Relaxed structures: Zn0.125Cd0.875Te/Cd0.4375Mg0.5625Se0.125Te0.875 on Zn0.25Cd0.75Te(001)

Each layer is strained to the substrate's lattice, and an alloy is one quasirandom cell.

Bulk Cd0.4375Mg0.5625Se0.125Te0.875, strained in its (001) plane (7 Cd, 9 Mg, 2 Se and 14 Te atoms), relaxed in r2SCAN+rVV10:
32
Lattice="9.0764 0 0 0 9.0764 0 0 0 12.878" pbc="T T T"
Cd 4.548 0.075 0.691
Mg 4.43 4.424 0.799
Cd 9.066 9.07 0.765
Mg 0.116 4.533 0.92
Se 2.304 4.523 2.318
Te 6.78 4.564 2.338
Te 2.29 0.011 2.378
Te 6.785 9.053 2.412
Cd 2.277 2.369 3.931
Cd 2.285 6.704 3.917
Cd 6.81 2.296 4.003
Mg 6.784 6.78 4.021
Te 0.026 2.32 5.631
Te 4.52 2.283 5.643
Te 4.535 6.797 5.632
Te 9.075 6.762 5.61
Mg 4.548 0.002 7.235
Mg 4.547 4.541 7.243
Cd 0.008 0.008 7.254
Mg 0 4.537 7.304
Te 2.317 0.002 8.889
Te 6.774 0.032 8.921
Te 2.295 4.548 8.861
Te 6.789 4.512 8.886
Mg 2.273 6.806 10.469
Mg 6.805 6.792 10.479
Cd 2.349 2.283 10.558
Mg 6.667 2.296 10.585
Se 4.554 2.335 12.11
Te 9.046 2.333 12.089
Te 0.013 6.734 12.073
Te 4.529 6.744 12.082

A superlattice of the two layers (32 Cd, 12 Mg, 3 Se, 45 Te and 4 Zn atoms), relaxed in r2SCAN:
96
Lattice="9.0764 0 0 0 9.0764 0 0 0 38.9485" pbc="T T T"
Cd 4.549 0.012 0.792
Zn 9.07 0.014 0.778
Cd 4.574 4.522 0.846
Cd 9.048 4.549 0.807
Te 2.165 9.073 2.317
Te 6.913 0.103 2.387
Te 2.264 4.542 2.432
Te 6.82 4.436 2.534
Cd 2.258 2.236 4.039
Zn 6.837 2.234 4.025
Cd 2.253 6.841 4.04
Cd 6.826 6.85 4.017
Te 4.651 2.249 5.569
Te 8.977 2.26 5.606
Te 4.544 6.811 5.677
Te 9.073 6.805 5.71
Cd 4.554 0.025 7.312
Cd 9.062 0.025 7.326
Cd 4.557 4.499 7.315
Cd 9.062 4.501 7.331
Te 2.271 0.005 8.971
Te 2.265 4.527 9.002
Te 6.814 4.533 9.027
Te 6.806 9.075 8.996
Cd 2.237 2.247 10.674
Cd 6.835 2.249 10.678
Cd 2.238 6.825 10.683
Cd 6.833 6.823 10.682
Te 4.539 2.254 12.295
Te 4.546 6.814 12.322
Te 9.072 2.157 12.394
Te 9.061 6.926 12.419
Cd 9.053 4.529 13.937
Cd 4.583 0.012 13.998
Zn 9.046 0.022 13.987
Cd 4.567 4.518 13.952
Te 2.168 0.005 15.481
Te 6.918 0.095 15.619
Te 6.815 4.435 15.65
Te 2.268 4.538 15.558
Cd 2.25 2.244 17.189
Zn 6.837 2.272 17.19
Cd 2.248 6.839 17.172
Cd 6.833 6.803 17.2
Te 4.638 2.308 18.724
Te 8.983 2.329 18.774
Te 4.524 6.76 18.826
Te 0.019 6.743 18.879
Cd 4.57 0.029 20.376
Cd 9.044 0.028 20.391
Mg 0.112 4.505 20.529
Mg 4.433 4.507 20.475
Te 2.272 0.019 22.016
Se 2.285 4.52 21.955
Te 6.796 4.571 21.985
Te 6.803 9.052 22.091
Cd 2.276 2.369 23.586
Cd 2.263 6.712 23.561
Cd 6.797 2.31 23.662
Mg 6.81 6.775 23.667
Te 0.02 2.321 25.288
Te 4.513 2.29 25.307
Te 4.54 6.795 25.258
Te 9.072 6.764 25.279
Cd 9.074 0.013 26.924
Mg 9.067 4.535 26.949
Mg 4.547 4.556 26.894
Mg 4.544 9.068 26.872
Te 6.783 4.508 28.533
Te 2.291 4.56 28.498
Te 2.324 9.072 28.541
Te 6.753 0.03 28.582
Mg 2.284 6.801 30.123
Mg 6.79 6.781 30.125
Cd 2.355 2.293 30.19
Mg 6.661 2.301 30.241
Te 9.049 2.34 31.72
Te 0.009 6.723 31.694
Te 4.527 6.721 31.739
Se 4.551 2.35 31.764
Cd 4.538 0.073 33.196
Cd 9.068 9.063 33.253
Mg 4.424 4.418 33.358
Mg 0.13 4.536 33.424
Te 2.28 0.003 34.881
Se 2.282 4.534 34.863
Te 6.81 4.558 34.863
Te 6.787 9.049 34.897
Cd 2.236 2.354 36.447
Cd 6.843 2.275 36.511
Cd 2.262 6.724 36.471
Mg 6.817 6.793 36.508
Te 4.521 2.292 38.092
Te 4.566 6.779 38.111
Te 0.019 2.195 38.193
Te 9.05 6.902 38.174
